Relaxed point defects in SnTe2Pb (Pmc21)

Each is one defect in a periodic cell, named by the atoms that it adds and removes. Nearby atoms may have rearranged, and its site needn't be the most stable one. Unless it was free, the lattice is the bulk crystal's, which may come from another functional.

One Sn vacancy (Pb16Sn15Te32), relaxed in r2SCAN+rVV10:
63
Lattice="9.0541 9.3792 0 9.0541 -9.3792 0 -27.1624 0 -12.4408" pbc="T T T"
Sn -13.608 -5.342 -10.901
Sn -13.678 -0.955 -10.893
Sn -18.061 -0.773 -10.876
Sn -18.119 3.886 -10.893
Sn -13.641 4.021 -10.903
Te -15.8 -3.397 -10.793
Te -11.271 -3.448 -10.766
Sn -22.449 -0.993 -10.827
Sn -9.085 -0.467 -10.831
Te -20.352 1.157 -10.759
Te -15.82 1.191 -10.757
Te -11.457 1.199 -10.781
Te -15.922 5.907 -10.753
Te -11.498 6.115 -10.788
Te -7.553 2.06 -10.388
Te -8.96 3.483 -8.414
Te -9.045 -5.772 -8.011
Te -13.568 -1.079 -7.988
Te -9.022 -1.008 -7.978
Te -13.555 3.657 -8.02
Te -4.473 3.665 -8.002
Te -9.034 8.331 -7.988
Te -4.558 -1.048 -7.938
Pb -11.343 1.47 -7.777
Pb -6.783 6.173 -7.793
Pb -6.74 -7.856 -7.712
Pb -6.824 -3.178 -7.696
Pb -11.26 -3.14 -7.698
Pb -2.267 -3.101 -7.721
Pb -2.242 1.508 -7.713
Pb -6.703 1.621 -7.356
Sn -4.493 -3.983 -4.684
Sn 0.028 -3.96 -4.696
Sn -4.494 5.416 -4.674
Te -2.22 -5.967 -4.575
Te 6.803 -1.241 -4.572
Sn -9.036 0.71 -4.637
Sn -4.477 0.695 -4.626
Sn 0.03 0.727 -4.639
Sn 4.512 0.737 -4.626
Te 2.28 3.436 -4.551
Sn -0.004 5.409 -4.641
Te 2.288 -5.921 -4.492
Te -6.764 -1.276 -4.522
Te -2.229 -1.271 -4.532
Te 2.27 -1.262 -4.52
Te -2.255 3.421 -4.498
Te 4.556 -8.365 -1.762
Te 0.02 -3.672 -1.823
Te 9.063 -3.696 -1.76
Te 4.537 -3.645 -1.786
Te 9.083 1.009 -1.753
Te 4.566 5.699 -1.793
Te 4.526 1.029 -1.739
Te 0.02 1.051 -1.748
Pb 11.332 -1.594 -1.462
Pb 6.819 -1.55 -1.535
Pb 6.808 3.109 -1.49
Pb 2.273 3.212 -1.492
Pb 6.802 -6.231 -1.405
Pb 2.265 -1.55 -1.446
Pb 11.351 3.094 -1.409
Pb 6.823 7.815 -1.449
